Relaxed structures from a DFT study of these cases:
- an O vacancy with added F near the interface of amorphous HfO2 on amorphous InGaZnO4
- an O vacancy near the interface of amorphous HfO2 on amorphous InGaZnO4

They can include metastable forms and reference structures, such as a clean host or a free molecule. Learned potentials proposed many of the starting structures, and made any amorphous part.

A periodic cell (Ga20Hf40In20O159Zn20, charge -1, net moment 1 μB), relaxed in r2SCAN:
259
Lattice="11 0 0 0 11 0 0 0 26.3517" pbc="T T T"
O 7.882 1.06 0.045
O 6.05 8.396 0.097
In 1.722 9.316 0.234
O 4.364 5.701 0.409
O 5.182 0.084 0.454
Ga 0.848 4.331 0.72
O 3.437 8.266 0.655
O 10.351 5.579 0.846
In 9.557 2.137 0.916
Zn 5.243 2.023 1.004
O 0.219 7.943 1.127
O 7.62 9.787 1.523
Zn 6.966 7.49 1.594
O 7.174 5.426 1.675
In 4.855 9.566 1.82
In 1.891 1.041 1.924
In 9.694 9.555 1.871
O 0.757 10.281 1.851
O 0.718 2.815 1.96
O 1.824 5.352 1.997
Zn 7.282 0.602 2.089
O 3.663 2.164 2.203
Ga 8.992 5.506 2.209
In 3.641 6.583 2.181
O 8.778 7.455 2.287
O 6.634 2.422 2.353
Ga 0.669 6.782 2.503
O 9.278 0.82 2.631
O 9.222 3.658 2.627
O 5.342 7.744 2.784
O 3.224 10.45 2.828
Zn 2.999 3.788 2.942
Zn 6.207 4.205 2.918
O 2.022 7.82 3.143
O 5.854 10.856 3.397
O 4.535 4.931 3.46
O 10.448 5.932 3.627
Ga 1.659 9.612 3.59
Zn 4.252 0.949 3.727
In 0.109 3.846 3.781
Zn 8.183 2.448 3.88
O 10.327 9.265 3.93
O 1.249 0.591 4.089
O 7.628 5.956 4.512
In 9.094 7.587 4.521
In 10.212 0.353 4.59
O 1.997 3.964 4.596
In 5.743 7.113 4.746
Ga 6.834 10.348 4.843
O 7.252 8.608 4.981
O 10.169 2.609 5.147
O 6.791 3.225 5.051
O 3.645 6.748 5.062
O 8.184 0.638 5.205
O 3.752 1.738 5.412
O 2.103 9.416 5.459
In 3.629 4.721 5.658
Ga 7.262 4.782 5.888
In 2.051 0.606 6.098
Zn 5.454 2.146 6.106
Ga 3.019 7.997 6.202
O 5.998 0.083 6.331
O 5.628 5.53 6.382
O 9.934 7.511 6.463
O 0.003 10.755 6.488
Zn 0.392 8.812 6.741
O 4.773 8.472 6.762
Ga 10.621 3.047 6.892
Ga 7.792 0.939 7.071
O 0.136 4.761 7.279
O 8.377 4.853 7.348
Ga 9.799 6.052 7.537
O 1.824 7.467 7.48
Ga 4.93 10.146 7.512
O 1.018 1.945 7.585
O 9.22 2.135 7.74
O 3.164 4.406 7.747
Zn 5.657 6.977 7.715
O 6.509 2.181 7.763
O 3.213 10.795 7.755
O 8.556 10.557 8.015
Zn 1.684 5.675 8.199
In 10.46 0.419 8.449
O 7.319 7.237 8.645
Zn 2.255 2.742 8.781
O 0.68 9.578 8.807
In 7.787 3.458 8.922
O 5.865 10.395 9.054
In 7.676 9.172 9.233
O 4.612 6.449 9.261
O 10.529 6.54 9.251
Ga 2.445 10.041 9.271
Ga 4.306 4.556 9.352
Zn 5.663 1.392 9.502
O 4.049 2.665 9.545
Ga 0.077 8.225 9.919
O 3.731 8.918 9.966
O 9.359 4.005 10.134
O 6.162 4.463 10.051
O 2.503 5.494 10.186
O 9.428 8.8 10.425
O 2.1 0.341 10.469
O 10.113 0.929 10.451
O 7.356 2.003 10.452
In 6.45 6.567 10.524
Ga 3.289 7.188 10.572
O 1.492 2.949 10.696
Ga 9.759 5.679 10.745
O 6.558 8.706 11.046
O 1.495 7.96 11.09
Ga 5.02 9.828 11.062
O 5.055 0.659 11.249
In 10.496 2.821 11.394
In 3.324 1.776 11.466
Zn 0.575 0.131 11.561
In 8.152 0.369 11.595
O 8.287 6.345 11.575
Ga 1.892 4.51 11.705
Zn 6.711 3.13 11.899
O 0.057 5.036 11.874
O 4.67 6.727 11.919
O 3.656 3.871 12.072
In 8.762 8.455 12.411
O 10.991 9.701 12.652
O 4.355 9.416 12.767
Ga 4.587 5.175 12.879
O 10.798 1.526 13.022
Ga 1.031 8.162 12.964
O 7.329 1.659 13.114
O 6.29 4.471 13.232
O 2.648 0.993 13.306
O 10.412 7.245 13.274
O 2.038 6.542 13.387
O 1.36 3.844 13.546
Zn 5.603 8.189 13.457
Zn 7.894 5.81 13.676
O 7.375 7.685 13.743
Zn 10.179 10.793 13.951
O 9.365 4.551 14.057
Hf 0.174 5.519 14.087
Zn 3.309 10.276 14.087
Hf 1.362 2.056 14.4
O 1.835 8.773 14.64
O 4.255 5.466 14.697
Hf 7.13 1.148 14.963
Hf 2.951 7.062 15.218
O 5.419 2.328 15.29
O 4.713 8.115 15.275
O 8.788 10.987 15.258
O 0.523 0.265 15.433
Hf 5.676 4.307 15.476
O 7.315 5.34 15.746
O 1.661 5.573 15.849
O 5.853 10.804 15.798
O 2.718 2.479 15.901
O 8.259 2.475 15.905
O 10.99 2.777 15.871
O 10.236 6.051 15.906
O 3.181 10.658 15.999
Hf 9.153 4.35 16.178
Hf 9.894 1.18 16.538
Hf 4.311 1.201 16.631
Hf 1.277 9.742 16.669
Hf 5.754 8.979 16.776
O 7.462 8.051 16.937
O 2.354 7.858 17.086
O 10.764 8.278 17.132
O 5.353 4.385 17.397
Hf 0.587 6.431 17.425
Hf 1.691 3.364 17.469
O 10.839 4.341 17.635
O 10.419 10.637 17.758
O 5.026 7.418 17.938
O 5.788 1.5 18.035
O 8.279 4.652 17.996
Hf 9.005 8.768 18.131
Hf 6.739 6.114 18.157
O 9.292 1.974 18.302
O 3.41 2.309 18.299
O 2.184 10.315 18.324
O 5.008 9.963 18.488
O 7.906 10.421 18.525
O 2.08 5.148 18.559
O 0.963 2.018 18.685
Hf 3.488 8.516 19.014
Hf 5.184 3.243 19.161
O 8.108 7.211 19.211
Hf 9.792 3.77 19.289
O 10.563 6.152 19.303
Hf 9.649 0.415 19.633
Hf 6.271 0.273 19.729
Hf 2.493 0.859 19.713
O 5.826 5.324 19.734
O 1.623 7.793 19.673
O 9.959 9.042 19.939
O 6.804 2.512 20.164
O 4.515 1.278 20.378
Hf 1.353 5.775 20.363
O 8.61 4.77 20.542
O 0.498 0.195 20.614
O 2.945 9.942 20.605
O 0.374 4.059 20.73
O 4.225 7.622 20.653
O 9.657 2.203 20.758
O 4.135 3.842 20.791
O 8.073 0.176 20.899
Hf 9.237 6.665 20.915
Hf 0.759 9.143 21.044
O 2.232 2.028 21.4
O 5.956 9.927 21.425
Hf 4.66 5.736 21.587
Hf 7.513 3.538 21.743
O 0.13 7.047 21.738
Hf 0.336 2.263 21.883
O 7.903 7.832 21.853
O 2.525 5.945 21.971
Hf 4.157 9.231 22.248
Hf 4.101 2.341 22.319
O 6.498 5.205 22.291
Hf 7.877 9.784 22.378
O 2.058 8.697 22.598
O 10.063 9.562 22.55
O 4.002 0.231 22.834
O 6.14 2.424 22.876
O 8.943 5.638 22.855
O 5.071 7.392 23.073
O 8.71 2.889 23.247
O 4.131 4.298 23.203
O 0.582 0.823 23.443
Hf 1.511 6.968 23.445
O 0.393 3.412 23.524
Hf 7.242 6.729 23.561
O 8.502 0.117 23.996
O 7.232 8.774 24.101
O 3.248 2.129 24.294
Hf 9.67 4.428 24.354
Hf 10.381 10.414 24.37
O 3.955 9.271 24.495
O 6.109 0.312 24.557
Hf 7.305 1.996 24.576
O 0.078 6.027 24.588
O 2.935 6.347 24.687
Hf 4.113 0.246 24.866
O 5.882 5.849 24.873
O 0.599 8.628 24.882
Hf 1.183 2.055 25.002
Hf 3.973 4.34 25.169
O 8.477 6.372 25.245
Hf 4.569 7.42 25.305
O 8.194 3.632 25.577
O 5.543 3.064 25.726
Hf 7.256 10.028 25.787
O 10.79 0.782 25.912
O 10.713 3.321 25.913
Hf 10.146 7.274 25.872
O 9.287 9.25 25.897
O 2.227 3.696 25.995
O 2.375 0.39 26.105
Zn 6.8 4.818 26.246

A periodic cell (Ga20Hf40In20O159Zn20, charge +2), relaxed in r2SCAN:
259
Lattice="11 0 0 0 11 0 0 0 26.3517" pbc="T T T"
O 7.877 1.057 0.051
O 6.062 8.419 0.07
In 1.718 9.358 0.225
O 4.369 5.734 0.44
O 5.184 0.112 0.472
Ga 0.866 4.375 0.719
O 3.437 8.311 0.674
In 9.523 2.184 0.898
O 10.371 5.625 0.869
Zn 5.249 2.044 1.005
O 0.215 8.001 1.121
O 7.62 9.796 1.528
Zn 7 7.541 1.558
O 7.189 5.462 1.679
In 4.854 9.606 1.834
In 1.9 1.084 1.926
In 9.703 9.613 1.853
O 0.763 10.332 1.858
O 0.774 2.885 1.992
O 1.846 5.416 1.979
Zn 7.273 0.61 2.093
O 3.681 2.199 2.211
Ga 9.002 5.538 2.23
In 3.634 6.658 2.187
O 8.796 7.489 2.297
O 6.63 2.443 2.386
Ga 0.662 6.82 2.481
O 9.266 0.864 2.633
O 9.231 3.688 2.641
O 5.38 7.777 2.748
O 3.222 10.493 2.839
Zn 2.963 3.832 2.866
Zn 6.192 4.243 2.865
O 1.996 7.863 3.163
O 5.86 10.881 3.438
O 4.533 4.957 3.469
O 10.47 5.965 3.635
Ga 1.644 9.663 3.58
Zn 4.254 0.983 3.724
In 0.118 3.885 3.788
Zn 8.151 2.498 3.867
O 10.349 9.327 3.926
O 1.24 0.662 4.106
O 7.707 5.989 4.519
In 9.134 7.644 4.494
In 10.202 0.411 4.58
O 2.021 4.044 4.562
In 5.844 7.169 4.685
Ga 6.832 10.393 4.892
O 3.746 6.936 4.991
O 7.292 8.662 5.021
O 6.798 3.292 5.093
O 8.177 0.694 5.234
O 10.182 2.653 5.161
O 3.773 1.746 5.423
In 3.659 4.901 5.504
O 2.126 9.52 5.455
Ga 7.292 4.849 5.915
In 2.055 0.66 6.1
Zn 5.451 2.205 6.094
Ga 3.07 8.117 6.175
O 5.686 5.682 6.338
O 6.024 0.113 6.416
O 9.938 7.58 6.449
O 10.975 10.777 6.491
Zn 0.425 8.857 6.698
Ga 10.624 3.067 6.899
O 4.754 8.602 6.869
Ga 7.758 1.02 7.081
O 0.143 4.783 7.252
O 8.371 4.964 7.416
O 1.827 7.521 7.383
O 3.264 4.588 7.506
Ga 9.851 6.097 7.467
O 0.978 1.947 7.607
Ga 4.912 10.263 7.616
Zn 5.62 7.067 7.704
O 9.206 2.19 7.759
O 6.482 2.275 7.753
O 3.19 10.894 7.826
Zn 1.731 5.704 8.022
O 8.49 10.652 8.089
In 10.445 0.42 8.436
O 7.153 7.398 8.84
O 0.726 9.618 8.839
In 7.847 3.486 8.958
Zn 1.964 2.398 9.133
Ga 4.202 4.628 9.118
O 4.562 6.575 9.242
O 10.49 6.604 9.201
O 5.766 10.577 9.225
In 7.644 9.282 9.302
Zn 5.467 1.661 9.442
Ga 2.466 10.13 9.364
O 3.813 2.801 9.549
O 6.045 4.465 9.685
Ga 0.081 8.265 9.908
O 2.47 5.593 10.006
O 3.778 9.134 10.221
O 9.369 3.908 10.344
O 2.009 0.558 10.4
O 10.074 0.854 10.45
O 7.208 2.08 10.395
In 6.385 6.344 10.494
Ga 3.328 7.303 10.529
O 9.427 8.827 10.455
Ga 9.775 5.65 10.625
O 1.247 3.003 10.898
O 1.509 8.013 11.084
Ga 5.155 10.228 11.203
In 8.257 0.556 11.294
O 4.982 1.104 11.419
O 7.097 9.773 11.358
Ga 1.819 4.685 11.484
O 8.265 6.3 11.458
Zn 0.534 0.281 11.648
In 3.127 1.974 11.63
O 0.122 5.331 11.853
O 4.732 6.798 11.87
Zn 6.31 2.687 12.033
In 10.338 3.183 12.116
O 3.437 4.036 12.141
In 8.858 8.244 12.389
O 10.861 9.698 12.603
Ga 4.526 5.258 12.875
O 4.66 9.682 12.9
O 7.423 1.333 13.023
Ga 1.041 8.19 12.954
O 10.623 1.399 13.123
O 6.145 4.311 13.06
O 2.443 0.905 13.297
O 2.086 6.547 13.374
O 10.448 7.304 13.42
Zn 7.839 5.598 13.536
O 1.089 3.703 13.59
O 7.374 7.544 13.597
Zn 5.693 8.313 13.681
O 9.452 4.41 13.8
Hf 0.274 5.551 14.115
Zn 3.332 10.298 14.136
Zn 10.146 10.644 14.054
Hf 1.261 1.961 14.548
O 1.909 8.811 14.554
O 4.316 5.526 14.7
Hf 7.034 1.005 14.91
O 5.335 2.24 15.229
Hf 3.016 7.13 15.235
O 8.657 10.814 15.25
O 7.368 5.074 15.446
O 4.763 8.172 15.393
O 0.403 0.187 15.511
Hf 5.631 4.22 15.461
O 1.663 5.643 15.795
O 10.192 5.899 15.84
O 5.763 10.751 15.825
O 8.145 2.338 15.855
O 2.638 2.482 15.949
O 10.801 2.668 15.889
O 3.042 10.708 16.029
Hf 9.14 4.207 16.126
Hf 9.718 1.076 16.548
Hf 4.295 1.131 16.695
Hf 1.25 9.687 16.719
O 7.485 7.755 16.923
Hf 5.917 9.025 17.002
O 2.353 7.865 17.081
O 10.724 8.197 17.086
O 5.412 4.397 17.381
Hf 0.545 6.36 17.398
Hf 1.682 3.289 17.592
O 10.847 4.279 17.634
O 10.185 10.543 17.784
O 8.276 4.631 17.892
O 5.813 1.527 18.029
O 5.085 7.497 18.072
Hf 8.954 8.667 18.134
Hf 6.747 6.098 18.217
O 9.233 1.919 18.316
O 3.398 2.263 18.343
O 7.418 10.031 18.253
O 4.764 10.112 18.438
O 2.001 10.279 18.399
O 2.071 5.122 18.545
O 0.905 1.929 18.76
Hf 3.464 8.518 19.055
Hf 5.198 3.245 19.198
Hf 9.766 3.725 19.286
O 10.55 6.143 19.285
O 8.093 7.176 19.29
Hf 6.246 0.265 19.689
Hf 9.83 0.404 19.674
O 1.624 7.767 19.687
Hf 2.526 0.81 19.783
O 5.797 5.302 19.766
O 9.969 9.076 19.905
O 6.806 2.52 20.196
O 4.537 1.277 20.401
Hf 1.347 5.772 20.361
O 8.574 4.743 20.489
O 2.966 9.925 20.624
O 8.114 0.047 20.655
O 0.564 0.177 20.714
O 0.349 4.06 20.706
O 4.216 7.625 20.694
O 9.687 2.174 20.782
O 4.123 3.836 20.807
Hf 9.237 6.612 20.95
Hf 0.752 9.103 21.071
O 2.248 2.042 21.407
O 5.971 9.951 21.419
Hf 4.64 5.734 21.611
O 0.126 7.041 21.739
Hf 7.503 3.576 21.782
Hf 0.36 2.292 21.914
O 7.936 7.83 21.866
O 2.504 5.921 21.979
Hf 4.112 2.352 22.346
O 6.487 5.235 22.305
Hf 4.171 9.231 22.281
Hf 7.893 9.788 22.331
O 10.075 9.584 22.53
O 2.071 8.679 22.604
O 4.004 0.236 22.845
O 8.924 5.598 22.838
O 6.144 2.441 22.894
O 5.081 7.412 23.106
O 4.138 4.311 23.222
O 8.704 2.913 23.274
O 0.594 0.853 23.465
O 0.402 3.446 23.542
Hf 1.52 6.956 23.461
Hf 7.231 6.755 23.573
O 8.499 0.149 23.943
O 7.256 8.807 24.068
O 3.258 2.142 24.309
Hf 9.676 4.438 24.378
Hf 10.372 10.447 24.361
O 3.94 9.284 24.516
O 6.105 0.328 24.569
Hf 7.303 2.005 24.591
O 0.069 6.046 24.595
O 2.939 6.349 24.703
Hf 4.112 0.26 24.878
O 5.882 5.86 24.893
O 0.593 8.654 24.878
Hf 1.193 2.074 25.027
Hf 3.992 4.361 25.19
O 8.484 6.375 25.239
Hf 4.564 7.435 25.328
O 8.231 3.617 25.638
O 5.566 3.087 25.742
Hf 7.255 10.04 25.775
O 10.775 0.808 25.919
O 10.736 3.35 25.938
Hf 10.147 7.308 25.87
O 9.281 9.28 25.888
O 2.25 3.712 26.018
O 2.373 0.425 26.122
Zn 6.837 4.843 26.244

A periodic cell (Ga20Hf40In20O159Zn20), relaxed in r2SCAN:
259
Lattice="11 0 0 0 11 0 0 0 26.3517" pbc="T T T"
O 7.867 1.059 0.049
O 6.058 8.41 0.075
In 1.721 9.347 0.215
O 4.361 5.736 0.447
O 5.179 0.105 0.465
Ga 0.858 4.372 0.717
O 3.434 8.301 0.683
In 9.518 2.183 0.904
O 10.364 5.622 0.876
Zn 5.258 2.039 1.014
O 0.214 7.996 1.111
O 7.615 9.794 1.525
Zn 7.006 7.549 1.576
O 7.188 5.459 1.701
In 4.848 9.602 1.832
O 0.765 10.324 1.843
In 1.895 1.077 1.922
In 9.702 9.617 1.854
O 0.77 2.882 1.988
O 1.847 5.412 1.965
Zn 7.287 0.615 2.086
O 3.678 2.184 2.197
Ga 9.001 5.539 2.247
In 3.646 6.645 2.224
O 8.807 7.493 2.297
O 6.65 2.442 2.381
Ga 0.662 6.809 2.465
O 9.288 0.836 2.614
O 9.23 3.681 2.653
O 5.391 7.782 2.762
O 3.216 10.487 2.839
Zn 2.956 3.815 2.856
Zn 6.22 4.233 2.92
O 1.989 7.857 3.145
O 4.527 4.917 3.445
O 5.856 10.888 3.404
O 10.475 5.96 3.629
Ga 1.626 9.653 3.573
Zn 4.248 0.979 3.729
In 0.122 3.88 3.797
Zn 8.159 2.502 3.905
O 10.375 9.328 3.917
O 1.24 0.676 4.09
O 2.023 4.055 4.55
O 7.724 6.01 4.536
In 9.169 7.643 4.512
In 10.214 0.409 4.595
In 5.862 7.224 4.723
Ga 6.857 10.426 4.846
O 3.747 6.907 4.918
O 7.339 8.702 4.973
O 6.772 3.335 5.075
O 8.188 0.739 5.201
O 10.18 2.661 5.171
O 3.773 1.776 5.407
O 2.123 9.51 5.424
In 3.691 4.88 5.487
Ga 7.307 4.867 5.939
In 2.052 0.667 6.091
Zn 5.449 2.216 6.123
Ga 3.072 8.094 6.106
O 6.018 0.155 6.33
O 5.7 5.714 6.324
O 9.968 7.559 6.456
O 10.996 10.78 6.493
O 4.801 8.584 6.724
Zn 0.443 8.85 6.754
Ga 10.63 3.074 6.918
Ga 7.768 1.005 7.085
O 0.15 4.793 7.258
O 1.874 7.492 7.344
O 8.386 4.926 7.432
O 3.321 4.551 7.48
Ga 9.84 6.096 7.517
Ga 4.93 10.244 7.515
O 1.004 1.963 7.582
Zn 5.652 7.104 7.702
O 3.195 10.831 7.735
O 9.218 2.179 7.765
O 6.51 2.264 7.766
Zn 1.77 5.67 7.996
O 8.522 10.585 7.978
In 10.431 0.411 8.461
O 7.202 7.411 8.796
O 0.737 9.6 8.826
In 7.868 3.417 9.039
Zn 2.025 2.372 9.11
Ga 4.258 4.599 9.116
O 5.792 10.556 9.078
O 4.591 6.552 9.2
O 10.464 6.631 9.224
In 7.654 9.318 9.319
Ga 2.486 10.121 9.307
Zn 5.554 1.544 9.481
O 3.884 2.777 9.53
O 6.097 4.462 9.749
O 2.506 5.519 9.94
Ga 0.07 8.289 9.962
O 3.783 9.101 10.136
O 2.092 0.597 10.297
O 10.06 0.899 10.444
O 9.34 4.003 10.385
O 7.325 1.923 10.47
In 6.426 6.402 10.485
Ga 3.328 7.264 10.472
O 9.444 8.892 10.514
Ga 9.745 5.755 10.699
O 1.257 2.979 10.878
O 1.549 7.896 11.019
Ga 5.062 10.124 11.227
O 6.875 9.59 11.285
O 4.977 0.992 11.362
Ga 1.817 4.663 11.436
Zn 0.573 0.367 11.529
O 8.254 6.409 11.524
In 8.339 0.324 11.596
In 3.2 1.985 11.597
O 0.147 5.346 11.845
O 4.717 6.774 11.815
Zn 6.409 2.69 12.01
In 10.327 3.195 12.076
O 3.434 4.051 12.119
In 8.751 8.484 12.591
O 0.549 9.902 12.694
Ga 4.54 5.259 12.853
Ga 1.155 8.205 12.934
O 4.456 9.567 12.897
O 7.259 1.327 13.122
O 10.632 1.46 13.138
O 6.143 4.291 13.075
O 2.585 1.051 13.344
O 10.495 7.398 13.348
O 2.126 6.597 13.414
Zn 7.835 5.636 13.524
O 1.082 3.754 13.594
O 7.262 7.499 13.658
Zn 5.607 8.301 13.678
O 9.455 4.458 13.797
Zn 10.075 10.588 13.818
Hf 0.27 5.614 14.085
Zn 3.195 10.315 14.116
Hf 1.249 1.982 14.497
O 4.325 5.532 14.681
O 1.896 8.749 14.748
Hf 7.045 1.009 15.007
O 5.342 2.269 15.283
Hf 3.027 7.113 15.309
O 8.665 10.839 15.312
Hf 5.646 4.24 15.441
O 0.39 0.18 15.464
O 7.379 5.093 15.472
O 4.762 8.165 15.46
O 1.659 5.622 15.819
O 10.2 5.939 15.828
O 8.209 2.379 15.855
O 2.632 2.496 15.944
O 5.725 10.759 15.867
O 10.878 2.697 15.95
O 3.024 10.734 16.032
Hf 9.154 4.232 16.114
Hf 9.769 1.064 16.519
Hf 4.252 1.172 16.668
Hf 1.242 9.687 16.67
O 7.48 7.762 16.939
Hf 5.905 9.028 17.014
O 10.718 8.204 17.098
O 2.351 7.82 17.176
O 5.405 4.414 17.378
Hf 0.541 6.372 17.397
Hf 1.628 3.286 17.547
O 10.811 4.315 17.657
O 10.2 10.545 17.793
O 8.268 4.628 17.901
O 5.78 1.526 18.039
O 5.081 7.489 18.094
Hf 8.952 8.671 18.132
Hf 6.732 6.097 18.208
O 9.219 1.901 18.316
O 3.366 2.278 18.34
O 7.429 10.046 18.273
O 2.023 10.268 18.385
O 4.783 10.076 18.503
O 2.045 5.108 18.559
O 0.881 1.93 18.754
Hf 3.439 8.516 19.05
Hf 5.17 3.251 19.179
Hf 9.722 3.704 19.271
O 10.542 6.18 19.301
O 8.081 7.177 19.294
Hf 6.218 0.258 19.681
Hf 9.795 0.398 19.665
O 1.61 7.77 19.737
Hf 2.496 0.806 19.757
O 5.782 5.305 19.77
O 9.948 9.077 19.92
O 6.781 2.533 20.192
O 4.51 1.273 20.402
Hf 1.321 5.761 20.355
O 8.564 4.742 20.502
O 2.929 9.927 20.643
O 8.085 0.05 20.672
O 0.538 0.183 20.705
O 0.311 4.057 20.712
O 4.197 7.625 20.71
O 9.655 2.165 20.789
O 4.107 3.837 20.807
Hf 9.224 6.616 20.944
Hf 0.741 9.108 21.078
O 2.227 2.041 21.402
O 5.951 9.945 21.441
Hf 4.623 5.734 21.603
Hf 7.478 3.575 21.775
O 0.102 7.041 21.765
Hf 0.338 2.289 21.898
O 7.919 7.83 21.873
O 2.485 5.91 21.98
Hf 4.088 2.345 22.332
O 6.469 5.236 22.308
Hf 4.151 9.225 22.279
Hf 7.873 9.789 22.332
O 10.057 9.585 22.541
O 2.054 8.674 22.624
O 3.984 0.233 22.848
O 6.122 2.437 22.895
O 8.905 5.602 22.851
O 5.068 7.41 23.118
O 4.122 4.306 23.223
O 8.678 2.915 23.275
O 0.578 0.849 23.463
O 0.377 3.438 23.539
Hf 1.504 6.946 23.453
Hf 7.214 6.754 23.575
O 8.484 0.15 23.95
O 7.243 8.805 24.077
O 3.241 2.139 24.305
Hf 9.657 4.437 24.375
Hf 10.357 10.446 24.361
O 3.925 9.283 24.529
O 6.093 0.327 24.564
Hf 7.284 2.009 24.59
O 0.055 6.04 24.603
O 2.926 6.345 24.707
Hf 4.1 0.261 24.875
O 5.869 5.849 24.898
O 0.576 8.653 24.881
Hf 1.178 2.074 25.019
Hf 3.984 4.361 25.188
O 8.465 6.378 25.25
Hf 4.551 7.428 25.338
O 8.213 3.621 25.64
O 5.553 3.079 25.742
Hf 7.241 10.039 25.775
O 10.764 0.813 25.919
O 10.722 3.352 25.938
Hf 10.133 7.307 25.873
O 9.27 9.28 25.891
O 2.238 3.711 26.009
O 2.361 0.421 26.116
Zn 6.827 4.851 26.263
